Relaxed point defects in AgGa5Se8 (Amm2)

Each is one defect in a periodic cell, named by the atoms that it adds and removes. Nearby atoms may have rearranged, and its site needn't be the most stable one. Unless it was free, the lattice is the bulk crystal's, which may come from another functional.

One Se vacancy (Ag4Ga20Se31, charge +2), relaxed in r2SCAN+rVV10:
55
Lattice="7.7528 -7.7211 0 7.7528 7.7211 0 0 0 11.3471" pbc="T T T"
Ga 3.899 -3.866 0.015
Ga 3.91 3.855 0.025
Ag 15.229 0.026 0.308
Se 3.921 -1.807 1.326
Se 11.689 -1.811 1.341
Se 3.93 1.788 1.328
Se 11.673 1.791 1.319
Se 7.828 -5.485 1.424
Se 7.767 -2.054 1.395
Se 7.82 5.491 1.371
Se 7.761 2.066 1.458
Ga 5.902 -5.661 2.848
Ga 9.729 -5.667 2.839
Ga 9.681 -1.993 2.815
Ga 9.691 1.998 2.836
Ga 5.918 5.659 2.844
Ga 9.712 5.681 2.819
Ga 5.896 -2.037 2.864
Ga 5.882 2.046 2.907
Se 1.822 0.002 4.235
Se 10.083 -3.814 4.303
Se 5.869 -0.004 4.305
Se 9.615 -0.003 4.289
Se 13.653 -0.002 4.255
Se 10.081 3.848 4.298
Se 5.795 -3.862 4.406
Se 5.79 3.893 4.436
Ga 3.812 -0.017 5.599
Ga 11.632 -0.02 5.633
Ag 8.034 -3.935 5.852
Ag 8.04 3.979 5.87
Se 3.953 -2.138 6.834
Se 3.935 2.093 6.849
Se 11.575 -2.051 7.015
Se 11.564 2.012 7.021
Se 7.705 -6.179 7.124
Se 7.729 1.695 7.123
Se 7.725 -1.721 7.174
Se 7.706 6.196 7.192
Ga 9.599 -5.045 7.882
Ga 9.602 5.012 7.851
Ga 5.763 -1.822 8.544
Ga 5.774 1.828 8.517
Ga 13.511 1.866 8.536
Ga 13.503 -1.842 8.566
Ga 9.642 -1.729 8.601
Ga 9.633 1.725 8.586
Se 5.151 0.017 9.933
Se 5.882 3.848 9.946
Se 9.601 3.809 9.939
Se 5.885 -3.848 9.954
Se 9.605 -3.818 9.957
Se 13.277 0.026 10.013
Se 9.82 0.009 10.175
Ag 7.403 0.059 11.188

One Se vacancy (Ag4Ga20Se31, charge -2), relaxed in r2SCAN+rVV10:
55
Lattice="7.7528 -7.7211 0 7.7528 7.7211 0 0 0 11.3471" pbc="T T T"
Se 3.866 1.818 1.232
Se 3.876 -1.828 1.281
Se 11.648 -1.788 1.307
Se 11.662 1.788 1.297
Se 7.823 5.741 1.324
Se 7.776 -5.832 1.35
Se 7.747 -2.159 1.421
Se 7.751 2.086 1.41
Ga 5.89 -5.661 2.819
Ga 9.664 -5.707 2.77
Ga 5.835 -1.994 2.842
Ga 9.683 -2.028 2.822
Ga 9.686 2.038 2.795
Ga 5.816 2.063 2.796
Ga 9.683 5.725 2.814
Ga 5.901 5.762 2.778
Se 9.96 -3.888 4.278
Se 5.592 -3.832 4.329
Se 1.897 0.012 4.266
Se 5.867 0.049 4.266
Se 9.63 0.008 4.258
Se 13.667 0.023 4.282
Se 5.623 3.922 4.267
Se 9.945 3.871 4.285
Ag 7.799 -3.854 5.677
Ga 3.881 -0.01 5.728
Ga 11.649 -0.015 5.658
Ag 7.794 3.852 5.697
Se 3.816 -2.074 6.96
Se 11.582 -2.066 6.966
Se 11.604 2.02 7.001
Se 7.722 -1.727 7.149
Se 7.699 1.706 7.147
Se 3.711 1.965 7.135
Se 7.723 5.96 7.127
Se 7.806 -5.939 7.21
Ga 5.737 -1.849 8.455
Ga 13.574 -1.819 8.46
Ga 5.733 1.832 8.508
Ga 13.597 1.809 8.493
Ga 9.655 -1.793 8.552
Ga 9.63 1.848 8.57
Ga 1.842 -1.497 8.853
Ga 1.767 1.534 9.07
Se 5.861 -3.864 9.929
Se 5.865 3.872 9.934
Se 9.599 -3.748 9.97
Se 5.373 -0.028 9.977
Se 9.965 0.026 10.031
Se 9.598 3.809 9.969
Se 13.527 -0.015 10.05
Ag 0.677 -0.01 10.765
Ag 7.651 -0.023 11.221
Ga 11.588 -3.816 11.283
Ga 11.59 3.817 11.286

One Se vacancy (Ag4Ga20Se31, charge +1, atomic moments summing to 0.7 μB), loosely relaxed in r2SCAN+rVV10:
55
Lattice="7.7528 -7.7211 0 7.7528 7.7211 0 0 0 11.3471" pbc="T T T"
Ga 11.636 3.828 0.001
Ag 15.179 0.033 0.335
Se 3.93 -1.827 1.319
Se 11.686 -1.817 1.332
Se 3.935 1.8 1.304
Se 11.712 1.781 1.33
Se 7.857 -5.486 1.426
Se 7.769 -2.066 1.414
Se 7.811 2.093 1.443
Se 7.826 5.513 1.396
Ga 5.926 -5.67 2.845
Ga 9.755 -5.678 2.844
Ga 9.691 -1.981 2.82
Ga 9.734 2.015 2.837
Ga 5.907 5.674 2.848
Ga 9.733 5.703 2.83
Ga 5.89 -2.039 2.872
Ga 5.901 2.05 2.853
Se 10.04 -3.812 4.307
Se 1.865 0.013 4.261
Se 5.929 0.015 4.258
Se 9.625 0.015 4.294
Se 13.662 0.002 4.266
Se 10.054 3.867 4.308
Se 5.752 -3.876 4.401
Se 5.718 3.877 4.388
Ga 3.892 -0.007 5.602
Ga 11.639 -0.003 5.657
Ag 7.957 -3.956 5.831
Ag 7.93 3.938 5.799
Se 3.979 -2.083 6.831
Se 3.963 2.083 6.85
Se 11.557 -2.043 7.019
Se 11.558 2.02 7.045
Se 7.707 -6.237 7.149
Se 7.725 -1.745 7.203
Se 7.735 1.702 7.182
Se 7.657 6.195 7.152
Ga 9.551 4.828 7.742
Ga 9.568 -4.902 7.781
Ga 5.735 -1.809 8.532
Ga 13.509 -1.84 8.536
Ga 5.759 1.831 8.532
Ga 13.524 1.855 8.539
Ga 9.643 -1.74 8.626
Ga 9.64 1.756 8.649
Se 5.899 3.861 9.948
Se 5.886 -3.844 9.95
Se 9.597 -3.82 9.984
Se 5.196 0.019 9.966
Se 13.263 0.011 10.011
Se 9.582 3.803 10.029
Se 9.838 -0.002 10.189
Ag 7.442 0.051 11.222
Ga 3.906 3.86 11.342

One Se vacancy (Ag4Ga20Se31, charge -1, atomic moments summing to 0.7 μB), relaxed in r2SCAN+rVV10:
55
Lattice="7.7528 -7.7211 0 7.7528 7.7211 0 0 0 11.3471" pbc="T T T"
Se 7.821 -5.819 1.311
Se 3.883 -1.811 1.279
Se 11.637 -1.798 1.295
Se 3.894 1.798 1.274
Se 11.645 1.77 1.269
Se 7.819 5.757 1.305
Se 7.756 -2.137 1.408
Se 7.763 2.096 1.45
Ga 5.897 -5.727 2.748
Ga 9.68 -5.707 2.786
Ga 5.843 -2.019 2.83
Ga 9.678 -2.023 2.824
Ga 5.836 2.032 2.841
Ga 9.707 2.048 2.826
Ga 5.892 5.74 2.76
Ga 9.681 5.732 2.797
Se 5.623 -3.906 4.263
Se 9.956 -3.878 4.286
Se 1.865 0.011 4.265
Se 5.849 0.002 4.302
Se 9.634 0.011 4.268
Se 13.668 0.007 4.256
Se 5.627 3.917 4.279
Se 9.97 3.903 4.292
Ag 7.784 -3.827 5.678
Ga 3.834 -0.002 5.73
Ga 11.651 -0.007 5.658
Ag 7.808 3.872 5.687
Se 11.603 -2.067 6.974
Se 11.609 2.044 6.99
Se 3.74 -2.025 7.07
Se 7.692 1.718 7.136
Se 3.707 1.998 7.118
Se 7.765 -5.948 7.166
Se 7.695 -1.728 7.164
Se 7.739 5.958 7.18
Ga 5.733 -1.825 8.515
Ga 9.642 -1.833 8.547
Ga 13.555 -1.798 8.508
Ga 5.739 1.847 8.514
Ga 9.633 1.849 8.54
Ga 13.576 1.821 8.501
Ga 1.798 -1.532 8.842
Ga 1.775 1.519 8.892
Se 5.853 -3.86 9.944
Se 5.859 3.88 9.944
Se 9.6 -3.834 9.968
Se 5.384 0.014 10.011
Se 9.974 0.013 10.008
Se 9.589 3.837 9.974
Se 13.543 0.018 10.078
Ag 0.737 -0.007 10.722
Ag 7.677 0.015 11.227
Ga 11.593 -3.849 11.312
Ga 11.59 3.834 11.309

One Ag vacancy (Ag3Ga20Se32, charge -1), relaxed in r2SCAN+rVV10:
55
Lattice="7.7528 -7.7211 0 7.7528 7.7211 0 0 0 11.3471" pbc="T T T"
Se 7.754 -5.911 1.333
Se 3.871 -1.822 1.309
Se 11.64 -1.819 1.31
Se 3.881 1.781 1.285
Se 11.629 1.785 1.285
Se 7.754 -2.174 1.401
Se 7.756 5.813 1.357
Se 7.755 2.132 1.45
Ga 5.903 -5.702 2.772
Ga 9.607 -5.703 2.77
Ga 5.838 -2.029 2.819
Ga 9.672 -2.031 2.818
Ga 5.823 2.049 2.837
Ga 9.687 2.047 2.838
Ga 5.903 5.703 2.805
Ga 9.609 5.703 2.805
Se 5.574 -3.883 4.277
Se 9.937 -3.885 4.277
Se 1.883 0.006 4.278
Se 5.891 0.004 4.27
Se 9.62 0 4.271
Se 13.627 0.005 4.279
Se 5.558 3.892 4.313
Se 9.953 3.891 4.312
Ag 7.755 -3.809 5.627
Ag 7.756 3.868 5.627
Ga 3.873 -0.007 5.664
Ga 11.638 -0.007 5.665
Se 3.85 -2.058 6.996
Se 11.658 -2.059 6.997
Se 3.857 2.04 7.004
Se 11.651 2.041 7.003
Se 7.753 -5.964 7.08
Se 7.755 1.726 7.116
Se 7.755 5.949 7.134
Se 7.754 -1.74 7.156
Ga 5.812 -1.814 8.532
Ga 9.696 -1.811 8.532
Ga 5.827 1.853 8.52
Ga 9.682 1.853 8.52
Ga 1.898 -1.746 8.578
Ga 13.611 -1.744 8.577
Ga 1.885 1.786 8.55
Ga 13.621 1.783 8.55
Se 5.89 -3.853 9.945
Se 9.626 -3.85 9.946
Se 5.51 0.024 10.01
Se 9.999 0.026 10.012
Se 5.885 3.881 9.953
Se 9.619 3.88 9.955
Se 1.945 0.035 10.11
Se 13.564 0.035 10.113
Ag 7.754 0.019 11.288
Ga 3.879 3.848 11.335
Ga 11.633 3.849 11.329

One Ga vacancy (Ag4Ga19Se32, charge -3), relaxed in r2SCAN+rVV10:
55
Lattice="7.7528 -7.7211 0 7.7528 7.7211 0 0 0 11.3471" pbc="T T T"
Ga 11.628 3.836 0.005
Se 3.876 -1.84 1.293
Se 11.628 -1.808 1.317
Se 3.877 1.797 1.272
Se 11.626 1.766 1.319
Se 7.719 -5.577 1.44
Se 7.774 -2.151 1.391
Se 7.782 2.146 1.437
Se 7.73 5.573 1.391
Ga 9.653 -2.035 2.835
Ga 5.878 -1.88 2.85
Ga 5.851 5.686 2.834
Ga 9.627 5.84 2.849
Ga 9.644 -5.805 2.854
Ga 5.828 -5.653 2.862
Ga 5.861 1.915 2.855
Ga 9.671 2.068 2.862
Se 9.941 -3.882 4.283
Se 5.565 -3.79 4.298
Se 1.958 0.017 4.257
Se 5.793 0.017 4.259
Se 9.618 0.005 4.284
Se 13.639 0.005 4.283
Se 5.564 3.839 4.281
Se 9.939 3.93 4.298
Ag 7.757 -3.837 5.64
Ag 7.747 3.883 5.64
Ga 11.629 -0.027 5.682
Se 3.875 -2.087 7.004
Se 11.627 -2.121 6.95
Se 3.876 2.01 6.983
Se 11.628 2.053 6.969
Se 7.785 -5.986 7.125
Se 7.72 1.735 7.124
Se 7.717 -1.77 7.18
Se 7.786 5.951 7.18
Ga 9.667 -1.861 8.517
Ga 13.588 -1.862 8.517
Ga 2.054 -1.843 8.501
Ga 5.696 -1.841 8.501
Ga 2.045 1.836 8.47
Ga 5.707 1.835 8.47
Ga 9.648 1.854 8.505
Ga 13.609 1.853 8.505
Se 5.896 -3.883 9.991
Se 9.609 -3.856 9.98
Se 2.165 0.011 10.013
Se 5.586 0.012 10.015
Se 9.961 0.004 9.968
Se 13.295 0.003 9.968
Se 9.607 3.837 9.992
Se 5.894 3.865 9.979
Ag 7.723 -7.689 11.332
Ag 7.781 0.029 11.334
Ga 3.875 3.846 11.342

One interstitial Se atom (Ag4Ga20Se33, charge -2), loosely relaxed in r2SCAN+rVV10:
57
Lattice="7.7528 -7.7211 0 7.7528 7.7211 0 0 0 11.3471" pbc="T T T"
Se 11.632 1.799 1.238
Se 3.877 -1.803 1.294
Se 11.621 -1.836 1.318
Se 3.875 1.772 1.28
Se 7.763 -5.619 1.44
Se 7.746 2.102 1.433
Se 7.756 -2.112 1.467
Se 7.749 5.607 1.462
Ga 5.829 -5.65 2.776
Ga 9.683 -5.669 2.831
Ga 5.818 -1.987 2.84
Ga 5.824 2.056 2.825
Ga 9.678 2.071 2.773
Ga 9.685 5.732 2.838
Ga 9.694 -1.982 2.869
Ga 5.808 5.737 2.86
Se 9.588 0.117 4.196
Se 13.667 0.113 4.192
Se 5.561 -3.835 4.297
Se 9.96 -3.85 4.326
Se 1.88 0.021 4.287
Se 5.871 0.025 4.283
Se 5.55 3.872 4.322
Se 9.947 3.885 4.293
Ga 11.628 0.235 5.512
Ag 7.754 -3.952 5.637
Ag 7.756 3.774 5.639
Ga 3.877 0.05 5.717
Se 11.636 -1.774 6.525
Se 3.88 -2.087 6.896
Se 11.63 2.198 6.975
Se 7.751 -6.115 7.067
Se 7.791 -1.854 7.134
Se 7.758 1.603 7.055
Se 3.877 2.03 7.095
Se 7.724 5.872 7.132
Ga 1.934 -1.877 8.458
Ga 5.826 -1.876 8.458
Ga 9.669 1.805 8.453
Ga 13.585 1.794 8.457
Ga 9.557 -5.868 8.644
Ga 9.627 -1.97 8.646
Ga 5.957 1.857 8.638
Ga 5.906 5.731 8.664
Se 11.634 -3.171 9.013
Se 5.867 -3.881 9.91
Se 9.643 3.845 9.915
Se 2.202 -0.093 9.977
Se 5.558 -0.091 9.973
Se 9.943 0.014 9.967
Se 13.321 0.002 9.972
Se 9.056 -4.156 10.285
Se 6.453 3.569 10.267
Ga 3.88 -3.864 11.275
Ga 11.578 -3.9 11.27
Ag 0.008 -0.001 11.293
Ag 7.751 -0.005 11.289

One interstitial Se atom (Ag4Ga20Se33, charge -1, atomic moments summing to 0.7 μB), loosely relaxed in r2SCAN+rVV10:
57
Lattice="7.7528 -7.7211 0 7.7528 7.7211 0 0 0 11.3471" pbc="T T T"
Ga 11.026 -3.863 0.251
Se 11.615 1.783 1.238
Se 3.834 -1.801 1.288
Se 3.813 1.77 1.322
Se 11.496 -1.781 1.411
Se 7.719 2.109 1.405
Se 7.702 5.606 1.426
Se 7.749 -5.63 1.479
Se 7.718 -2.08 1.485
Ga 5.792 -5.656 2.797
Ga 5.767 -2.009 2.834
Ga 9.656 2.044 2.773
Ga 5.813 2.059 2.824
Ga 5.782 5.706 2.845
Ga 9.628 5.718 2.825
Ga 9.644 -5.702 2.911
Ga 9.595 -1.976 2.961
Se 13.649 0.061 4.202
Se 5.528 -3.843 4.311
Se 1.847 -0.007 4.311
Se 5.861 0.018 4.255
Se 9.591 0.095 4.281
Se 5.552 3.867 4.329
Se 9.931 3.868 4.267
Se 9.926 -3.853 4.379
Ga 11.659 0.105 5.577
Ag 7.695 -3.874 5.658
Ga 3.876 0.045 5.688
Ag 7.761 3.794 5.675
Se 11.714 -1.923 6.743
Se 3.956 -2.069 6.908
Se 7.858 1.53 6.902
Se 7.874 6.019 6.94
Se 11.671 2.119 6.954
Se 7.767 -6.028 7.106
Se 3.881 2.042 7.056
Se 7.879 -1.845 7.215
Ga 1.975 -1.842 8.408
Ga 6.043 1.829 8.425
Ga 9.695 1.756 8.407
Ga 5.955 5.845 8.377
Ga 5.889 -1.824 8.495
Ga 13.596 1.806 8.491
Ga 9.609 -5.861 8.644
Ga 9.827 -2.015 8.652
Se 11.835 -3.421 9.439
Se 6.641 3.758 9.776
Se 9.636 3.833 9.846
Se 5.825 -3.864 9.927
Se 13.351 -0.067 9.917
Se 5.581 0.034 9.937
Se 2.219 -0.081 9.979
Se 9.991 0.012 9.974
Se 8.959 -4.072 10.258
Ag 7.779 0.004 11.249
Ag 7.764 -7.696 11.279
Ga 11.588 3.856 11.287

One interstitial Ag atom (Ag5Ga20Se32, charge +1), relaxed in r2SCAN+rVV10:
57
Lattice="7.7528 -7.7211 0 7.7528 7.7211 0 0 0 11.3471" pbc="T T T"
Ag 7.753 -3.784 0.107
Se 3.858 -1.833 1.266
Se 11.649 -1.832 1.266
Se 3.893 1.737 1.26
Se 11.615 1.739 1.26
Se 7.754 5.556 1.407
Se 7.754 -5.941 1.506
Se 7.754 -1.695 1.531
Se 7.754 2.15 1.471
Ga 5.775 -5.726 2.836
Ga 9.733 -5.723 2.835
Ga 5.771 -2.017 2.833
Ga 9.736 -2.018 2.833
Ga 5.829 2.01 2.843
Ga 9.679 2.009 2.845
Ga 5.85 5.678 2.824
Ga 9.658 5.68 2.825
Se 5.577 -3.869 4.281
Se 9.931 -3.868 4.282
Se 1.866 -0.016 4.269
Se 5.873 -0.013 4.283
Se 9.634 -0.015 4.284
Se 13.643 -0.019 4.269
Se 5.533 3.856 4.309
Se 9.974 3.857 4.308
Ag 7.754 -3.868 5.625
Ga 3.87 -0.037 5.642
Ga 11.638 -0.036 5.641
Ag 7.754 3.859 5.582
Se 3.879 -2.117 6.911
Se 11.628 -2.116 6.911
Se 3.874 2.031 6.926
Se 11.634 2.03 6.926
Se 7.754 -6.038 7.04
Se 7.754 1.696 7.029
Se 7.754 -1.767 7.085
Se 7.754 5.944 7.087
Ga 5.814 -1.791 8.439
Ga 9.694 -1.792 8.44
Ga 13.582 1.749 8.428
Ga 1.927 1.75 8.429
Ga 5.844 1.827 8.446
Ga 9.664 1.827 8.446
Ga 1.93 -1.875 8.466
Ga 13.578 -1.875 8.466
Se 5.722 -3.889 9.806
Se 9.787 -3.889 9.807
Se 5.938 3.832 9.913
Se 9.568 3.832 9.913
Se 2.239 -0.035 9.95
Se 5.513 0.008 9.951
Se 9.995 0.007 9.95
Se 13.268 -0.034 9.95
Ag 7.754 0.307 11.045
Ag 7.754 7.557 11.096
Ga 3.961 3.814 11.332
Ga 11.547 3.815 11.33

One interstitial Ga atom (Ag4Ga21Se32, charge +3), loosely relaxed in r2SCAN+rVV10:
57
Lattice="7.7528 -7.7211 0 7.7528 7.7211 0 0 0 11.3471" pbc="T T T"
Ga 3.862 3.832 0.015
Ga 11.614 3.837 0.009
Se 3.86 -1.819 1.319
Se 11.608 -1.816 1.33
Se 3.857 1.73 1.289
Se 11.615 1.764 1.315
Se 7.737 -2.145 1.418
Se 7.73 5.579 1.417
Se 7.741 -5.592 1.468
Se 7.724 2.128 1.468
Ga 5.814 -2.068 2.833
Ga 9.641 -1.891 2.792
Ga 13.576 -1.887 2.789
Ga 1.915 1.864 2.789
Ga 5.798 1.861 2.791
Ga 9.664 2.041 2.848
Ga 9.655 5.662 2.83
Ga 5.807 -5.673 2.854
Se 5.54 -3.858 4.35
Se 9.665 -3.877 4.267
Se 1.817 -0.042 4.311
Se 5.904 -0.047 4.309
Se 9.569 0.018 4.322
Se 13.645 0.02 4.323
Se 5.801 3.846 4.263
Se 9.94 3.862 4.336
Ga 11.612 -3.844 5.624
Ga 3.861 -0.116 5.605
Ga 11.606 0.091 5.632
Ag 7.57 -3.832 5.904
Ag 7.908 3.892 5.878
Se 3.858 -2.107 6.988
Se 11.61 2.081 7.021
Se 7.701 -6.058 7.118
Se 11.613 -1.934 7.118
Se 7.764 1.676 7.121
Se 3.854 1.923 7.083
Se 7.715 -1.674 7.184
Se 7.755 6.038 7.182
Ga 9.489 -5.883 8.641
Ga 1.94 -1.826 8.563
Ga 5.775 -1.831 8.563
Ga 5.97 1.838 8.639
Ga 9.669 1.848 8.557
Ga 13.551 1.851 8.556
Ga 9.504 -1.803 8.698
Ga 5.972 5.919 8.7
Se 5.881 -3.852 9.989
Se 9.568 -3.859 10.041
Se 5.506 0.014 10.047
Se 5.907 3.862 10.04
Se 9.595 3.87 9.986
Se 2.203 0.016 10.051
Se 9.956 0.041 10.082
Se 13.259 0.041 10.078
Ag 7.734 -7.686 11.328
Ag 7.724 0.031 11.331

One interstitial Ga atom (Ag4Ga21Se32, charge +1), relaxed in r2SCAN+rVV10:
57
Lattice="7.7528 -7.7211 0 7.7528 7.7211 0 0 0 11.3471" pbc="T T T"
Ag 7.898 0.098 0.122
Ag 15.362 0.098 0.122
Se 11.629 -2.081 1.152
Se 11.63 1.706 1.246
Se 3.877 -1.894 1.27
Se 7.722 -2.136 1.358
Se 7.782 5.586 1.36
Se 7.823 -5.516 1.509
Se 7.685 2.205 1.509
Se 3.878 1.174 2.013
Ga 9.689 -2.099 2.715
Ga 5.816 5.621 2.717
Ga 5.815 -5.689 2.79
Ga 5.85 -2.024 2.837
Ga 9.694 2.033 2.79
Ga 9.656 5.698 2.836
Ga 9.574 -5.758 3.086
Ga 5.936 1.961 3.088
Se 9.632 -0.032 4.15
Se 13.627 -0.032 4.15
Se 5.537 -3.865 4.286
Se 9.969 3.856 4.285
Se 9.945 -3.793 4.365
Se 5.562 3.926 4.366
Se 1.754 -0.116 4.458
Se 6 -0.118 4.46
Ga 11.629 0.037 5.539
Ag 7.716 -3.645 5.617
Ag 7.791 4.076 5.619
Ga 3.876 -0.045 5.656
Se 7.678 -5.886 6.938
Se 11.629 -1.985 6.885
Se 7.828 1.835 6.938
Se 3.876 2.062 6.917
Se 11.629 2.093 6.896
Se 3.878 -2.093 7.011
Se 7.65 -1.559 7.095
Se 7.858 6.162 7.096
Ga 9.578 -5.668 8.319
Ga 5.928 2.054 8.319
Ga 9.648 -1.658 8.379
Ga 13.611 -1.657 8.378
Ga 9.683 1.913 8.429
Ga 13.574 1.912 8.429
Ga 1.967 -1.851 8.524
Ga 5.789 -1.852 8.524
Se 9.493 -3.667 9.732
Se 6.013 4.055 9.731
Se 9.946 0.107 9.933
Se 13.313 0.106 9.933
Se 1.997 0.202 9.916
Se 5.758 0.202 9.915
Se 5.899 -3.838 9.955
Se 9.608 3.884 9.955
Ga 3.877 3.758 10.86
Ga 3.879 1.355 10.991
Ga 11.63 3.785 11.334

Se in place of one Ag atom (Ag3Ga20Se33, charge +3), relaxed in r2SCAN+rVV10:
56
Lattice="7.7528 -7.7211 0 7.7528 7.7211 0 0 0 11.3471" pbc="T T T"
Se 7.751 7.696 0.221
Se 3.894 -1.815 1.299
Se 11.61 -1.812 1.3
Se 3.926 1.766 1.283
Se 11.577 1.766 1.283
Se 7.752 -5.545 1.373
Se 7.751 -2.204 1.376
Se 7.752 5.447 1.396
Se 7.751 2.195 1.467
Ga 5.844 -2.029 2.833
Ga 9.659 -2.03 2.832
Ga 2.035 1.998 2.834
Ga 13.47 1.996 2.833
Ga 5.829 2.039 2.889
Ga 9.676 2.04 2.888
Ga 5.744 5.693 2.853
Ga 9.761 5.694 2.854
Se 5.605 -3.885 4.296
Se 9.897 -3.884 4.298
Se 1.821 -0.005 4.256
Se 5.902 -0.01 4.281
Se 9.601 -0.011 4.277
Se 13.68 -0.006 4.256
Se 5.572 3.888 4.354
Se 9.929 3.888 4.354
Ga 3.868 -0.009 5.638
Ga 11.632 -0.01 5.637
Ag 7.751 -3.906 5.74
Ag 7.751 3.979 5.738
Se 3.855 -2.086 6.938
Se 11.645 -2.087 6.938
Se 3.857 2.069 6.936
Se 11.641 2.067 6.936
Se 7.75 -1.73 7.088
Se 7.749 1.73 7.053
Se 7.75 -6.054 7.183
Se 7.753 6.042 7.25
Ga 5.826 1.882 8.441
Ga 9.673 1.88 8.441
Ga 5.82 -1.866 8.456
Ga 9.68 -1.865 8.457
Ga 1.961 1.874 8.518
Ga 13.539 1.871 8.517
Ga 1.981 -1.842 8.556
Ga 13.521 -1.84 8.552
Se 5.53 0.017 9.938
Se 9.967 0.017 9.94
Se 5.88 -3.846 9.955
Se 9.624 -3.844 9.957
Se 5.889 3.856 9.955
Se 9.611 3.854 9.957
Se 2.472 0.041 10.064
Se 13.029 0.04 10.062
Ag 7.748 0.049 11.314
Ga 3.884 3.845 11.332
Ga 11.62 3.844 11.329

Se in place of one Ag atom (Ag3Ga20Se33, charge +1), relaxed in r2SCAN+rVV10:
56
Lattice="7.7528 -7.7211 0 7.7528 7.7211 0 0 0 11.3471" pbc="T T T"
Ga 3.884 3.829 0.016
Ga 11.618 3.829 0.015
Se 3.847 -1.853 1.342
Se 11.655 -1.852 1.343
Se 3.913 1.734 1.293
Se 11.59 1.735 1.294
Se 7.75 -2.101 1.405
Se 7.751 -5.504 1.466
Se 7.75 2.205 1.481
Se 7.752 5.834 1.51
Ga 5.829 -2.05 2.827
Ga 9.672 -2.049 2.827
Ga 1.99 1.929 2.848
Ga 13.514 1.927 2.849
Ga 5.845 2.012 2.884
Ga 9.657 2.013 2.883
Ga 5.869 5.615 2.891
Ga 9.634 5.618 2.892
Se 5.589 -3.912 4.283
Se 9.912 -3.911 4.283
Se 1.875 -0.034 4.322
Se 5.914 -0.039 4.288
Se 9.589 -0.039 4.287
Se 13.624 -0.038 4.321
Se 5.527 3.819 4.393
Se 9.975 3.82 4.391
Ag 7.751 -3.889 5.677
Ga 3.899 0.004 5.664
Ga 11.602 0.003 5.665
Ag 7.751 3.883 5.665
Se 3.878 -2.08 6.968
Se 11.623 -2.081 6.968
Se 3.91 2.08 6.957
Se 11.592 2.08 6.957
Se 7.751 -6.059 7.098
Se 7.75 -1.774 7.128
Se 7.751 1.704 7.106
Se 7.75 5.971 7.183
Ga 1.952 -1.888 8.52
Ga 13.549 -1.89 8.52
Ga 5.829 -1.844 8.517
Ga 9.672 -1.843 8.516
Ga 5.84 1.841 8.508
Ga 9.662 1.841 8.508
Ga 1.941 1.891 8.467
Ga 13.56 1.892 8.467
Se 5.874 -3.86 9.962
Se 9.63 -3.86 9.961
Se 2.374 0.036 9.975
Se 5.532 -0.001 10
Se 9.969 -0.001 10
Se 13.128 0.036 9.974
Se 5.899 3.852 9.983
Se 9.602 3.852 9.982
Se 7.751 -7.134 10.782
Ag 7.751 0.103 11.342

Se in place of one Ag atom (Ag3Ga20Se33, charge +2, atomic moments summing to 0.7 μB), loosely relaxed in r2SCAN+rVV10:
56
Lattice="7.7528 -7.7211 0 7.7528 7.7211 0 0 0 11.3471" pbc="T T T"
Se 0.12 -0.109 0.59
Se 7.746 -2.239 1.346
Se 3.848 -1.824 1.288
Se 11.628 -1.825 1.283
Se 3.892 1.763 1.257
Se 11.595 1.767 1.256
Se 7.747 2.168 1.439
Se 7.745 -5.562 1.496
Se 7.731 5.425 1.62
Ga 5.833 -2.023 2.786
Ga 9.652 -2.02 2.793
Ga 5.817 2.011 2.844
Ga 9.672 2.015 2.847
Ga 13.424 -2.062 2.945
Ga 2.048 2.025 2.874
Ga 13.437 2.019 2.87
Ga 9.795 5.657 2.947
Se 5.922 -0.023 4.25
Se 5.577 -3.832 4.299
Se 9.929 -3.827 4.304
Se 1.874 0.003 4.291
Se 9.577 -0.019 4.255
Se 13.622 0 4.289
Se 5.535 3.801 4.383
Se 9.97 3.802 4.385
Ag 7.753 -3.808 5.664
Ga 3.92 -0.004 5.66
Ga 11.581 -0.003 5.664
Ag 7.753 3.9 5.677
Se 3.885 -2.076 6.948
Se 11.619 -2.076 6.95
Se 3.902 2.08 6.927
Se 11.605 2.078 6.935
Se 7.744 -5.996 7.042
Se 7.751 -1.712 7.123
Se 7.749 1.717 7.084
Se 7.745 6.009 7.126
Ga 1.926 1.883 8.422
Ga 13.571 1.874 8.441
Ga 1.937 -1.806 8.485
Ga 5.828 -1.827 8.506
Ga 9.674 -1.83 8.504
Ga 13.56 -1.803 8.497
Ga 5.836 1.867 8.486
Ga 9.664 1.869 8.483
Se 5.892 -3.853 9.93
Se 9.605 -3.855 9.926
Se 2.295 0.077 9.924
Se 5.903 3.889 9.932
Se 9.593 3.89 9.929
Se 5.543 0.029 9.991
Se 9.988 0.029 9.983
Se 13.229 0.068 9.958
Ag 7.767 0.02 11.306
Ga 3.88 3.838 11.281
Ga 11.615 3.844 11.282
